Relaxed structures from a DFT study of these cases:
- tetrakis(dimethylamido)hafnium adsorbed on a full inhibitor layer of 3-hexyne (bound by hexyne → C6H9* + ½ H2; 2.7 per nm²) on bare Cu(111)
- the reaction Hf(NMe2)4 → C8H23HfN4* + H* (by C-H scission; Hf(NMe2)4 = tetrakis(dimethylamido)hafnium) at a full inhibitor layer of 3-hexyne (bound by hexyne → C6H9* + ½ H2; 2.7 per nm²) on bare Cu(111)
- the reaction Hf(NMe2)4 → Hf(NMe2)3* + NMe2* (Hf(NMe2)4 = tetrakis(dimethylamido)hafnium) at a full inhibitor layer of 3-hexyne (bound by hexyne → C6H9* + ½ H2; 2.7 per nm²) on bare Cu(111)
- tetrakis(dimethylamido)hafnium adsorbed on a full inhibitor layer of 3-hexyne (bound by hexyne → C6H9* + ½ H2; 2.7 per nm²), less one molecule per cell, on bare Cu(111)
- the reaction Hf(NMe2)4 → C8H23HfN4* + H* (by C-H scission; Hf(NMe2)4 = tetrakis(dimethylamido)hafnium) at a full inhibitor layer of 3-hexyne (bound by hexyne → C6H9* + ½ H2; 2.7 per nm²), less one molecule per cell, on bare Cu(111)
- the reaction Hf(NMe2)4 → Hf(NMe2)3* + NMe2* (Hf(NMe2)4 = tetrakis(dimethylamido)hafnium) at a full inhibitor layer of 3-hexyne (bound by hexyne → C6H9* + ½ H2; 2.7 per nm²), less one molecule per cell, on bare Cu(111)

They can include metastable forms and reference structures, such as a clean host or a free molecule. Learned potentials proposed many of the starting structures, and made any amorphous part.

A slab (C26Cu108H51HfN4), relaxed in r2SCAN+rVV10 with the first 54 atoms held:
190
Lattice="13.0813 0 0 -6.5407 11.3288 0 0 0 27.5" pbc="T T F"
Cu 2.907 0 6
Cu 7.267 0 6
Cu 11.628 0 6
Cu 0.727 1.259 6
Cu 5.087 1.259 6
Cu 9.448 1.259 6
Cu -1.454 2.518 6
Cu 2.907 2.518 6
Cu 7.267 2.518 6
Cu 0.727 3.776 6
Cu 5.087 3.776 6
Cu 9.448 3.776 6
Cu -1.454 5.035 6
Cu 2.907 5.035 6
Cu 7.267 5.035 6
Cu -3.634 6.294 6
Cu 0.727 6.294 6
Cu 5.087 6.294 6
Cu -1.454 7.553 6
Cu 2.907 7.553 6
Cu 7.267 7.553 6
Cu -3.634 8.811 6
Cu 0.727 8.811 6
Cu 5.087 8.811 6
Cu -5.814 10.07 6
Cu -1.453 10.07 6
Cu 2.907 10.07 6
Cu 1.454 0 8.055
Cu 5.814 0 8.055
Cu 10.174 0 8.055
Cu -0.727 1.259 8.055
Cu 3.634 1.259 8.055
Cu 7.994 1.259 8.055
Cu 1.454 2.518 8.055
Cu 5.814 2.518 8.055
Cu 10.174 2.518 8.055
Cu -0.727 3.776 8.055
Cu 3.634 3.776 8.055
Cu 7.994 3.776 8.055
Cu -2.907 5.035 8.055
Cu 1.454 5.035 8.055
Cu 5.814 5.035 8.055
Cu -0.727 6.294 8.055
Cu 3.634 6.294 8.055
Cu 7.994 6.294 8.055
Cu -2.907 7.553 8.055
Cu 1.454 7.553 8.055
Cu 5.814 7.553 8.055
Cu -5.087 8.811 8.055
Cu -0.727 8.811 8.055
Cu 3.634 8.811 8.055
Cu -2.907 10.07 8.055
Cu 1.454 10.07 8.055
Cu 5.814 10.07 8.055
Cu 2.178 8.815 10.04
Cu 2.192 1.224 10.1
Cu 6.523 1.249 10.131
Cu 10.877 1.24 10.089
Cu -0.01 2.507 10.125
Cu 4.362 2.5 10.101
Cu 8.724 2.49 10.11
Cu 2.155 3.755 10.079
Cu 6.532 3.797 10.097
Cu 10.903 3.767 10.114
Cu -0.007 5.019 10.13
Cu 4.317 5.043 10.128
Cu 8.69 5.019 10.105
Cu -2.18 6.254 10.087
Cu 2.171 6.292 10.088
Cu 6.51 6.297 10.098
Cu 0.012 7.533 10.102
Cu 8.715 7.541 10.079
Cu 4.36 7.551 10.142
Cu -2.172 8.807 10.063
Cu 6.535 8.783 10.114
Cu 4.358 10.043 10.125
Cu -4.347 10.068 10.09
Cu 0 10.081 10.12
Cu -2.163 11.324 10.103
Cu 6.525 11.308 10.069
Cu 8.7 0.018 10.181
Cu 0.752 1.18 12.097
Cu 2.892 2.495 12.088
Cu 11.609 2.451 12.126
Cu 7.257 2.582 12.085
Cu 5.046 3.788 12.102
Cu 9.405 3.787 12.106
Cu -3.602 6.271 12.101
Cu -1.459 7.533 12.06
Cu 2.873 7.568 12.115
Cu -3.619 8.773 12.093
Cu 0.74 8.812 12.107
Cu -5.761 10.077 12.082
Cu 2.891 10.056 12.127
Cu 5.111 11.297 12.103
Cu 5.061 1.362 12.246
Cu 0.708 3.627 12.22
Cu -1.478 4.998 12.229
Cu 2.794 5.002 12.177
Cu 7.204 5.1 12.198
Cu 4.947 6.23 12.235
Cu 0.719 6.359 12.177
Cu 7.386 7.554 12.166
Cu 5.127 8.832 12.241
Cu -1.478 9.954 12.153
Cu -3.572 11.302 12.196
Cu 7.245 0.04 12.254
Cu 9.514 1.278 12.318
H 2.174 8.802 13.072
C 5.716 0.124 13.723
C 0.026 4.927 13.709
C 1.373 5.043 13.674
C 6.549 6.434 13.664
C 5.609 7.434 13.695
C -2.154 11.179 13.679
H 9.158 3.631 14.23
C 10.282 1.139 14.324
C -1.203 4.998 14.343
C 6.913 0.009 14.405
H 9.434 0.445 14.415
H 11.209 0.559 14.4
C 5.231 8.569 14.395
H 0.744 0.906 14.634
H 7.447 0.929 14.614
H -1.696 4.055 14.573
H 4.173 8.752 14.567
H -1.228 7.123 14.682
H -3.315 8.908 14.731
H 3.173 4.737 14.82
H 7.939 5.276 14.812
H 0.298 9.226 14.82
H -3.964 11.318 14.832
H 0.093 2.519 14.894
H 2.596 7.19 14.888
H 7.218 9.244 14.871
H 5.708 4.114 14.97
C 2.147 5.076 14.985
C 7.019 5.836 14.98
H -2.76 6.319 15.036
C -2.925 11.024 14.981
C -1.673 6.213 15.093
C 9.168 3.098 15.214
C 0.733 10.138 15.235
N 10.273 2.188 15.27
H 8.182 2.62 15.304
C 6.198 9.327 15.259
H 1.816 9.994 15.28
H 5.941 10.387 15.318
C 0.715 1.74 15.358
H 1.735 2.144 15.43
C -2.89 9.583 15.482
C 5.979 4.937 15.64
C 2.152 6.477 15.587
H 4.043 0.37 15.733
H 1.678 4.377 15.687
H 7.27 6.666 15.654
H -1.87 9.254 15.682
H 1.136 6.814 15.804
H 5.072 5.502 15.866
H 9.25 3.861 15.995
H -1.395 6.137 16.152
H 6.191 8.937 16.286
H 0.37 10.26 16.263
H -3.471 9.483 16.404
H 2.729 6.497 16.516
N 0.179 1.347 16.645
H 6.363 4.514 16.571
H -5.324 10.841 16.811
H 3.677 10.86 16.767
Hf 11.436 2.12 17.002
C 1.028 0.435 17.374
H 2.007 0.889 17.588
C 3.496 10.958 17.844
H 0.66 4.089 17.939
H -0.205 5.636 17.902
N -1.425 3.901 17.952
H -2.78 5.542 17.998
H 2.411 10.867 18
H 0.56 0.164 18.322
N 10.553 0.889 18.344
H 9.572 3.949 18.262
C -0.22 4.615 18.314
H 3.976 10.098 18.336
C -2.617 4.555 18.457
H -0.122 4.71 19.406
H -2.563 4.702 19.546
C 10.333 1.045 19.763
H 9.263 1.008 20.016
H 10.729 2.002 20.108
H 10.827 0.248 20.338

A slab (C18Cu108H27), relaxed in r2SCAN+rVV10 with the first 54 atoms held:
153
Lattice="13.0813 0 0 -6.5407 11.3288 0 0 0 25" pbc="T T F"
Cu 2.907 0 6
Cu 7.267 0 6
Cu 11.628 0 6
Cu 0.727 1.259 6
Cu 5.087 1.259 6
Cu 9.448 1.259 6
Cu -1.454 2.518 6
Cu 2.907 2.518 6
Cu 7.267 2.518 6
Cu 0.727 3.776 6
Cu 5.087 3.776 6
Cu 9.448 3.776 6
Cu -1.454 5.035 6
Cu 2.907 5.035 6
Cu 7.267 5.035 6
Cu -3.634 6.294 6
Cu 0.727 6.294 6
Cu 5.087 6.294 6
Cu -1.454 7.553 6
Cu 2.907 7.553 6
Cu 7.267 7.553 6
Cu -3.634 8.811 6
Cu 0.727 8.811 6
Cu 5.087 8.811 6
Cu -5.814 10.07 6
Cu -1.453 10.07 6
Cu 2.907 10.07 6
Cu 1.454 0 8.056
Cu 5.814 0 8.056
Cu 10.174 0 8.056
Cu -0.727 1.259 8.056
Cu 3.634 1.259 8.056
Cu 7.994 1.259 8.056
Cu 1.454 2.518 8.056
Cu 5.814 2.518 8.056
Cu 10.174 2.518 8.056
Cu -0.727 3.776 8.056
Cu 3.634 3.776 8.056
Cu 7.994 3.776 8.056
Cu -2.907 5.035 8.056
Cu 1.454 5.035 8.056
Cu 5.814 5.035 8.056
Cu -0.727 6.294 8.056
Cu 3.634 6.294 8.056
Cu 7.994 6.294 8.056
Cu -2.907 7.553 8.056
Cu 1.454 7.553 8.056
Cu 5.814 7.553 8.056
Cu -5.087 8.811 8.056
Cu -0.727 8.811 8.056
Cu 3.634 8.811 8.056
Cu -2.907 10.07 8.056
Cu 1.454 10.07 8.056
Cu 5.814 10.07 8.056
Cu 2.183 1.225 10.108
Cu 6.524 1.25 10.133
Cu 10.886 1.235 10.076
Cu 0.002 2.509 10.113
Cu 4.361 2.499 10.098
Cu 8.719 2.504 10.083
Cu -2.172 3.771 10.109
Cu 2.157 3.757 10.085
Cu 6.529 3.795 10.097
Cu -0.005 5.017 10.145
Cu 4.315 5.045 10.134
Cu 8.696 5.022 10.107
Cu -2.173 6.257 10.096
Cu 2.166 6.284 10.082
Cu 6.515 6.294 10.102
Cu 0.007 7.525 10.101
Cu 4.37 7.542 10.133
Cu 8.716 7.539 10.084
Cu -2.17 8.811 10.076
Cu 2.18 8.816 10.075
Cu 6.535 8.782 10.123
Cu 4.372 10.036 10.121
Cu -4.347 10.067 10.095
Cu -0.016 10.087 10.119
Cu -2.167 11.325 10.106
Cu 2.144 11.326 10.119
Cu 6.524 11.305 10.077
Cu 0.733 1.179 12.115
Cu 9.447 1.263 12.13
Cu 11.602 2.439 12.102
Cu 2.89 2.494 12.09
Cu 7.273 2.584 12.087
Cu 5.049 3.786 12.099
Cu 9.425 3.764 12.112
Cu -3.596 6.265 12.106
Cu -1.457 7.542 12.076
Cu 2.878 7.577 12.085
Cu -3.617 8.777 12.098
Cu 0.738 8.816 12.082
Cu -5.769 10.076 12.084
Cu 2.902 10.08 12.114
Cu 5.085 11.309 12.131
Cu 5.074 1.358 12.229
Cu 0.703 3.615 12.226
Cu -1.473 5 12.238
Cu 2.791 5.009 12.182
Cu 7.224 5.086 12.193
Cu 4.964 6.229 12.244
Cu 0.733 6.382 12.201
Cu 7.383 7.552 12.172
Cu 5.096 8.82 12.249
Cu -1.481 9.976 12.185
Cu -3.571 11.308 12.201
Cu 7.281 0.016 12.254
C -0.001 4.858 13.729
C 1.34 5.036 13.672
C 6.574 6.378 13.674
C 5.7 7.422 13.727
C -2.107 11.284 13.698
C 5.77 0.133 13.761
C 7.003 0.082 14.379
C -1.22 4.936 14.374
C 5.272 8.564 14.38
H 7.5 1.029 14.584
H -1.749 4.007 14.573
H 4.211 8.663 14.593
H 2.585 0.237 14.779
H 3.161 4.707 14.777
H 7.899 5.08 14.771
H -1.177 7.052 14.784
H 2.6 7.162 14.826
H -3.367 9.119 14.834
H 0.508 9.289 14.77
H 7.224 9.384 14.771
H 5.6 4.106 14.958
C 2.142 5.055 14.966
C 7.035 5.721 14.97
C -2.931 11.237 14.979
H -2.736 6.284 15.103
H 2.024 10.128 15.122
H 5.891 10.496 15.108
C -1.654 6.143 15.162
C 6.204 9.451 15.161
C 0.936 10.215 15.164
C 5.933 4.902 15.632
C 2.181 6.462 15.556
H 7.369 6.518 15.647
C -2.948 9.825 15.559
H 4.042 0.609 15.703
H 1.685 4.356 15.677
H 1.178 6.81 15.808
H -1.938 9.488 15.802
H 5.073 5.532 15.867
H -1.385 6.025 16.22
H 6.221 9.154 16.217
H 0.645 10.311 16.218
H 2.795 6.491 16.459
H -3.555 9.791 16.467
H 6.291 4.444 16.556

A slab (C18Cu108H27), relaxed in r2SCAN+rVV10 with the first 54 atoms held:
153
Lattice="13.0813 0 0 -6.5407 11.3288 0 0 0 25" pbc="T T F"
Cu 2.907 0 6
Cu 7.267 0 6
Cu 11.628 0 6
Cu 0.727 1.259 6
Cu 5.087 1.259 6
Cu 9.448 1.259 6
Cu -1.454 2.518 6
Cu 2.907 2.518 6
Cu 7.267 2.518 6
Cu 0.727 3.776 6
Cu 5.087 3.776 6
Cu 9.448 3.776 6
Cu -1.454 5.035 6
Cu 2.907 5.035 6
Cu 7.267 5.035 6
Cu -3.634 6.294 6
Cu 0.727 6.294 6
Cu 5.087 6.294 6
Cu -1.454 7.553 6
Cu 2.907 7.553 6
Cu 7.267 7.553 6
Cu -3.634 8.811 6
Cu 0.727 8.811 6
Cu 5.087 8.811 6
Cu -5.814 10.07 6
Cu -1.453 10.07 6
Cu 2.907 10.07 6
Cu 1.454 0 8.056
Cu 5.814 0 8.056
Cu 10.174 0 8.056
Cu -0.727 1.259 8.056
Cu 3.634 1.259 8.056
Cu 7.994 1.259 8.056
Cu 1.454 2.518 8.056
Cu 5.814 2.518 8.056
Cu 10.174 2.518 8.056
Cu -0.727 3.776 8.056
Cu 3.634 3.776 8.056
Cu 7.994 3.776 8.056
Cu -2.907 5.035 8.056
Cu 1.454 5.035 8.056
Cu 5.814 5.035 8.056
Cu -0.727 6.294 8.056
Cu 3.634 6.294 8.056
Cu 7.994 6.294 8.056
Cu -2.907 7.553 8.056
Cu 1.454 7.553 8.056
Cu 5.814 7.553 8.056
Cu -5.087 8.811 8.056
Cu -0.727 8.811 8.056
Cu 3.634 8.811 8.056
Cu -2.907 10.07 8.056
Cu 1.454 10.07 8.056
Cu 5.814 10.07 8.056
Cu 4.366 0.001 10.102
Cu 2.191 1.231 10.108
Cu 6.521 1.246 10.123
Cu 10.9 1.241 10.078
Cu 0.016 2.506 10.113
Cu 4.38 2.533 10.128
Cu 8.734 2.502 10.076
Cu -2.151 3.773 10.112
Cu 2.165 3.763 10.088
Cu 6.537 3.772 10.071
Cu 0.001 5.022 10.15
Cu 4.319 5.041 10.127
Cu 8.71 5.013 10.105
Cu -2.166 6.257 10.095
Cu 2.171 6.293 10.086
Cu 6.529 6.276 10.136
Cu 0.003 7.53 10.102
Cu 4.359 7.527 10.117
Cu 8.692 7.526 10.112
Cu -2.191 8.802 10.08
Cu 2.169 8.82 10.074
Cu 6.541 8.775 10.108
Cu -4.356 10.067 10.107
Cu -0.029 10.083 10.117
Cu 4.352 10.065 10.078
Cu 2.141 11.323 10.124
Cu 6.53 11.301 10.08
Cu 0.752 1.168 12.116
Cu 9.473 1.246 12.126
Cu 11.636 2.435 12.105
Cu 2.914 2.513 12.088
Cu 7.314 2.515 12.067
Cu 9.486 3.729 12.116
Cu -3.595 6.248 12.097
Cu -1.467 7.536 12.083
Cu 2.878 7.622 12.111
Cu -3.666 8.752 12.107
Cu 0.721 8.824 12.084
Cu 5.047 8.85 12.098
Cu -5.805 10.053 12.112
Cu 2.9 10.087 12.13
Cu 5.093 11.303 12.134
Cu 7.27 0 12.25
Cu 5.081 1.383 12.221
Cu 0.727 3.614 12.222
Cu 5.118 3.871 12.164
Cu 2.806 5.039 12.177
Cu 7.358 4.959 12.16
Cu 4.957 6.344 12.234
Cu 0.749 6.398 12.188
Cu 7.246 7.55 12.245
Cu -1.517 9.962 12.176
Cu -3.578 11.309 12.197
Cu -1.451 5.009 12.273
C 5.758 0.216 13.736
C 0.051 4.793 13.707
C 1.386 5.079 13.667
C 5.988 5.06 13.681
C -2.112 11.255 13.673
C 6.311 6.37 13.761
C 6.963 0.067 14.393
C -1.115 4.922 14.437
C 6.966 7.427 14.365
H 6.401 8.342 14.533
H 7.568 0.954 14.57
H -1.716 4.033 14.61
H 4.889 3.548 14.738
H -3.934 10.823 14.742
H 2.971 7.147 14.751
H 0.206 9.302 14.825
H 6.609 3.492 14.941
C 5.76 4.189 14.907
H 3.124 4.682 14.885
H 8.699 6.296 14.899
H -0.997 7.031 14.864
H 3.03 1.957 14.974
C 2.144 5.152 14.986
H -4.151 8.046 15.013
C -2.932 11.206 14.958
C 8.216 7.236 15.177
H 1.821 9.944 15.156
C 0.753 10.17 15.2
C -1.356 6.108 15.328
C 2.323 6.599 15.444
H 1.366 7.121 15.481
C 3.5 1.231 15.647
H -2.413 6.23 15.554
H -2.448 10.481 15.626
H 1.59 4.585 15.744
H 4.487 1.608 15.924
C 5.632 4.933 16.228
H 4.868 5.709 16.17
H 7.983 7.205 16.249
H -0.824 5.98 16.279
H 0.483 10.32 16.253
H 2.772 6.635 16.439
H 2.89 1.16 16.55
H 6.572 5.411 16.503
H 5.357 4.241 17.028

A slab (C26Cu108H51HfN4), relaxed in r2SCAN+rVV10 with the first 54 atoms held:
190
Lattice="13.0813 0 0 -6.5407 11.3288 0 0 0 27.5" pbc="T T F"
Cu 2.907 0 6
Cu 7.267 0 6
Cu 11.628 0 6
Cu 0.727 1.259 6
Cu 5.087 1.259 6
Cu 9.448 1.259 6
Cu -1.454 2.518 6
Cu 2.907 2.518 6
Cu 7.267 2.518 6
Cu 0.727 3.776 6
Cu 5.087 3.776 6
Cu 9.448 3.776 6
Cu -1.454 5.035 6
Cu 2.907 5.035 6
Cu 7.267 5.035 6
Cu -3.634 6.294 6
Cu 0.727 6.294 6
Cu 5.087 6.294 6
Cu -1.454 7.553 6
Cu 2.907 7.553 6
Cu 7.267 7.553 6
Cu -3.634 8.811 6
Cu 0.727 8.811 6
Cu 5.087 8.811 6
Cu -5.814 10.07 6
Cu -1.453 10.07 6
Cu 2.907 10.07 6
Cu 1.454 0 8.055
Cu 5.814 0 8.055
Cu 10.174 0 8.055
Cu -0.727 1.259 8.055
Cu 3.634 1.259 8.055
Cu 7.994 1.259 8.055
Cu 1.454 2.518 8.055
Cu 5.814 2.518 8.055
Cu 10.174 2.518 8.055
Cu -0.727 3.776 8.055
Cu 3.634 3.776 8.055
Cu 7.994 3.776 8.055
Cu -2.907 5.035 8.055
Cu 1.454 5.035 8.055
Cu 5.814 5.035 8.055
Cu -0.727 6.294 8.055
Cu 3.634 6.294 8.055
Cu 7.994 6.294 8.055
Cu -2.907 7.553 8.055
Cu 1.454 7.553 8.055
Cu 5.814 7.553 8.055
Cu -5.087 8.811 8.055
Cu -0.727 8.811 8.055
Cu 3.634 8.811 8.055
Cu -2.907 10.07 8.055
Cu 1.454 10.07 8.055
Cu 5.814 10.07 8.055
Cu -2.202 8.791 10.046
Cu 0.001 0.003 10.114
Cu 8.703 0.012 10.118
Cu 2.182 1.22 10.149
Cu 6.525 1.243 10.111
Cu 10.913 1.258 10.075
Cu 4.387 2.513 10.117
Cu 8.742 2.498 10.087
Cu -2.143 3.763 10.139
Cu 2.152 3.76 10.08
Cu 6.547 3.766 10.068
Cu -0.003 5.023 10.138
Cu 4.316 5.028 10.104
Cu 8.706 4.993 10.124
Cu -2.176 6.246 10.083
Cu 2.173 6.299 10.069
Cu 6.534 6.267 10.138
Cu -0.001 7.544 10.077
Cu 4.364 7.53 10.093
Cu 8.688 7.518 10.108
Cu 2.177 8.837 10.062
Cu 6.545 8.77 10.093
Cu -4.347 10.076 10.124
Cu -0.033 10.095 10.084
Cu 4.367 10.085 10.072
Cu 4.327 0.01 10.15
Cu 0.022 2.493 10.207
Cu 2.963 2.56 12.038
Cu -1.479 7.527 12.035
Cu 0.73 8.85 12.042
Cu 7.324 2.509 12.075
Cu 5.128 3.833 12.126
Cu 2.81 5.053 12.139
Cu 9.468 6.231 12.091
Cu 0.75 6.444 12.13
Cu 2.89 7.646 12.077
Cu -3.677 8.721 12.098
Cu 5.051 8.851 12.068
Cu -1.533 9.937 12.078
Cu 7.257 10.005 12.064
Cu 2.921 10.106 12.124
Cu 7.311 0.013 12.198
Cu 11.626 0.001 12.158
Cu 5.127 1.32 12.24
Cu 9.509 1.26 12.178
Cu 11.634 2.446 12.239
Cu 9.501 3.717 12.166
Cu 7.337 4.949 12.202
Cu 4.95 6.336 12.17
Cu 0.787 1.207 12.266
Cu 0.73 3.711 12.266
Cu -1.439 5.016 12.276
Cu 7.24 7.516 12.278
Cu -3.567 11.25 12.499
C 5.862 0.121 13.713
C 5.811 5.027 13.675
C 0.116 5.138 13.733
C 1.462 5.244 13.675
C 6.229 6.304 13.763
C -1.911 10.868 13.785
N 1.704 0.697 13.95
H -5.714 10.144 14.326
C 0.57 11.292 14.306
H 3.474 1.776 14.407
C -1.104 5.365 14.351
C 6.805 7.395 14.384
H -0.934 7.506 14.445
H 7.682 0.856 14.535
H 6.181 8.279 14.474
H 4.303 9.714 14.485
H 2.006 2.727 14.577
H 3.246 5.929 14.627
C 2.422 1.726 14.713
H 4.293 3.899 14.657
H 9.452 4.137 14.737
H 1.939 9.666 14.684
H -1.598 4.494 14.776
H -2.556 6.899 14.78
H 0.237 9.229 14.785
C -5.62 11.131 14.8
Hf 10.377 1.611 14.901
H 0.057 2.264 14.897
H 5.886 3.286 14.892
C 5.315 4.221 14.87
C 2.286 5.504 14.931
C -1.496 6.698 14.925
H 12.979 0.152 14.994
H 7.727 4.124 14.951
C 0.959 10.018 15.003
H 8.565 6.418 15.112
H -3.489 10.263 15.106
C -2.407 10.341 15.121
H -2.051 9.303 15.171
C 7.961 7.297 15.335
H -4.48 8.179 15.274
C 8.659 3.838 15.439
H 2.511 4.542 15.404
H 1.351 7.373 15.496
C 4.311 9.841 15.574
N 8.73 2.42 15.725
H 2.405 1.508 15.787
H -5.148 10.984 15.783
C -0.14 2.671 15.893
H 0.351 3.654 15.929
H 5.312 9.565 15.944
N 3.991 11.2 15.947
C 1.633 6.424 15.953
H -1.291 6.735 16.004
H 3.6 9.121 16.006
N -1.558 2.781 16.109
H 1.007 10.15 16.093
C 5.373 4.925 16.219
H 4.84 5.878 16.194
H 4.418 0.824 16.3
H 8.779 4.442 16.352
H 0.741 5.972 16.387
H 7.604 7.213 16.37
C -1.946 11.08 16.377
H 6.764 2.124 16.452
H 6.402 5.13 16.518
H 0.345 2.027 16.642
H -0.884 10.937 16.565
C 7.812 2.003 16.758
H 2.334 6.631 16.766
H 7.965 0.951 16.999
H 4.916 4.3 16.991
H -2.491 10.709 17.248
H -1.517 4.511 17.314
C -1.835 3.457 17.352
C 4.048 11.319 17.398
H 10.185 3.429 17.593
H 10.327 0.994 17.731
H 7.952 2.593 17.678
H 5.054 11.085 17.778
H 3.348 10.614 17.871
H -1.286 2.991 18.185

A slab (C26Cu108H51HfN4), relaxed in r2SCAN+rVV10 with the first 54 atoms held:
190
Lattice="13.0813 0 0 -6.5407 11.3288 0 0 0 27.5" pbc="T T F"
Cu 2.907 0 6
Cu 7.267 0 6
Cu 11.628 0 6
Cu 0.727 1.259 6
Cu 5.087 1.259 6
Cu 9.448 1.259 6
Cu -1.454 2.518 6
Cu 2.907 2.518 6
Cu 7.267 2.518 6
Cu 0.727 3.776 6
Cu 5.087 3.776 6
Cu 9.448 3.776 6
Cu -1.454 5.035 6
Cu 2.907 5.035 6
Cu 7.267 5.035 6
Cu -3.634 6.294 6
Cu 0.727 6.294 6
Cu 5.087 6.294 6
Cu -1.454 7.553 6
Cu 2.907 7.553 6
Cu 7.267 7.553 6
Cu -3.634 8.811 6
Cu 0.727 8.811 6
Cu 5.087 8.811 6
Cu -5.814 10.07 6
Cu -1.453 10.07 6
Cu 2.907 10.07 6
Cu 1.454 0 8.055
Cu 5.814 0 8.055
Cu 10.174 0 8.055
Cu -0.727 1.259 8.055
Cu 3.634 1.259 8.055
Cu 7.994 1.259 8.055
Cu 1.454 2.518 8.055
Cu 5.814 2.518 8.055
Cu 10.174 2.518 8.055
Cu -0.727 3.776 8.055
Cu 3.634 3.776 8.055
Cu 7.994 3.776 8.055
Cu -2.907 5.035 8.055
Cu 1.454 5.035 8.055
Cu 5.814 5.035 8.055
Cu -0.727 6.294 8.055
Cu 3.634 6.294 8.055
Cu 7.994 6.294 8.055
Cu -2.907 7.553 8.055
Cu 1.454 7.553 8.055
Cu 5.814 7.553 8.055
Cu -5.087 8.811 8.055
Cu -0.727 8.811 8.055
Cu 3.634 8.811 8.055
Cu -2.907 10.07 8.055
Cu 1.454 10.07 8.055
Cu 5.814 10.07 8.055
Cu 8.709 0.014 10.123
Cu 2.18 1.225 10.144
Cu 6.52 1.239 10.113
Cu 10.911 1.261 10.086
Cu 4.389 2.516 10.122
Cu 8.744 2.495 10.092
Cu -2.139 3.765 10.137
Cu 2.157 3.762 10.087
Cu 6.545 3.767 10.071
Cu -0.002 5.023 10.131
Cu 4.319 5.031 10.104
Cu 8.708 5.001 10.119
Cu -2.168 6.251 10.089
Cu 2.175 6.292 10.066
Cu 6.533 6.266 10.128
Cu -0.004 7.547 10.077
Cu 4.357 7.526 10.097
Cu 8.695 7.524 10.107
Cu -2.197 8.801 10.061
Cu 2.174 8.836 10.071
Cu 6.539 8.765 10.084
Cu -4.347 10.082 10.121
Cu -0.037 10.092 10.089
Cu 4.36 10.085 10.076
Cu 6.526 11.32 10.097
Cu 4.326 0.012 10.165
Cu 0.012 2.489 10.178
Cu 2.964 2.557 12.048
Cu 7.254 9.987 12.037
Cu 7.317 2.508 12.061
Cu 9.503 3.728 12.131
Cu 5.116 3.847 12.133
Cu -3.583 6.235 12.093
Cu 0.748 6.432 12.105
Cu -1.476 7.537 12.06
Cu 2.886 7.636 12.087
Cu -3.665 8.743 12.098
Cu 0.722 8.841 12.053
Cu 5.044 8.848 12.067
Cu -1.536 9.957 12.124
Cu 2.914 10.101 12.145
Cu 7.315 0.003 12.181
Cu 0.747 1.177 12.187
Cu 9.511 1.261 12.216
Cu 0.734 3.676 12.227
Cu 7.345 4.959 12.196
Cu 2.824 5.064 12.166
Cu 4.971 6.348 12.175
Cu 7.252 7.512 12.245
Cu 5.059 11.326 12.173
Cu 5.122 1.352 12.27
Cu 11.631 2.438 12.265
Cu -1.421 5.02 12.294
Cu -3.566 11.307 12.532
C 5.904 0.122 13.671
C 0.189 4.946 13.678
C 5.763 5.033 13.671
C 1.503 5.338 13.661
C 6.39 6.218 13.733
C -1.933 11.028 13.787
N 1.534 0.616 13.895
H 7.214 10.027 14.114
H 2.616 2.384 14.275
C 7.009 7.303 14.337
C 0.588 11.196 14.287
C -0.985 5.182 14.395
H 7.772 0.708 14.522
H 0.306 9.079 14.537
H 4.506 9.517 14.487
H 9.521 3.994 14.564
H -0.88 7.319 14.633
H 6.36 8.131 14.601
H 7.789 3.793 14.656
H -1.532 4.302 14.708
H 8.923 6.405 14.672
C -5.771 10.982 14.653
C 1.863 1.743 14.755
H 4.199 4.087 14.754
H 3.217 6.026 14.783
H 5.732 3.306 14.913
C 5.261 4.297 14.906
H 6.281 11.319 14.867
Hf 10.585 1.382 15.035
H 0.988 2.369 14.975
C 2.156 5.825 14.952
H 1.912 9.66 14.988
C 0.852 9.904 15.006
C 8.297 7.191 15.101
H -4.217 8.124 15.064
C 8.714 3.662 15.231
C -1.189 6.435 15.2
H 1.704 6.807 15.155
H -3.484 10.523 15.188
C -2.405 10.63 15.178
H -2.003 9.621 15.355
H -2.234 6.567 15.477
C 4.374 9.581 15.573
H -5.308 10.758 15.63
H 2.277 1.398 15.713
N 8.894 2.291 15.651
H 3.62 8.833 15.86
N 3.988 10.915 15.974
H 4.377 1.271 16.064
H 2.52 3.987 16.061
H 8.686 4.347 16.092
H -0.601 6.41 16.128
H 5.317 9.289 16.064
H 0.536 9.952 16.058
C 1.964 4.921 16.164
C 5.48 5.008 16.233
H 5.002 5.991 16.238
H 8.108 6.947 16.157
C 4.587 0.227 16.306
H 6.913 2.137 16.344
H 0.913 4.66 16.29
N -1.318 2.321 16.447
H 6.542 5.155 16.433
H 5.657 0.146 16.489
H 10.674 4.137 16.61
C 7.939 1.937 16.679
H -0.051 0.673 16.848
H 8.002 0.878 16.926
H 5.057 4.421 17.052
H 2.31 5.417 17.074
C -0.306 1.65 17.248
C -1.712 3.518 17.17
H -2.475 11.31 17.235
H 0.616 2.245 17.306
H -0.839 4.142 17.405
C 3.738 10.938 17.408
H 8.104 2.522 17.596
H 2.853 10.336 17.662
H 10.113 0.626 17.77
H 4.591 10.521 17.961
H 10.895 3.261 18.131
H -0.663 1.51 18.28
